Relaxed surfaces of Mn5ZnN2 (Cmmm)

Miller indices refer to the conventional cell with roughly a = 4.1 Å, b = 11.9 Å, c = 4.0 Å. A slab's termination, or an adsorbate's site, needn't be the most stable one. Unless it was free, the lattice is the bulk crystal's, which may come from another functional.

A (010) slab (10 Mn, 4 N and 2 Zn atoms), relaxed in r2SCAN:
16
Lattice="4.027 0 0 0 3.983 0 0 0 24.1457" pbc="T T F"
N 0 1.991 7.139
Mn 0 0 7.28
Mn 2.013 1.991 7.269
Mn 0 1.991 9.091
Zn 2.013 0 9.156
Mn 0 0 10.986
Mn 2.013 1.991 11.032
N 0 1.991 11.051
Mn 0 1.991 13.115
N 2.013 1.991 13.096
Mn 2.013 0 13.161
Zn 0 0 14.991
Mn 2.013 1.991 15.055
Mn 2.013 0 16.867
Mn 0 1.991 16.878
N 2.013 1.991 17.008
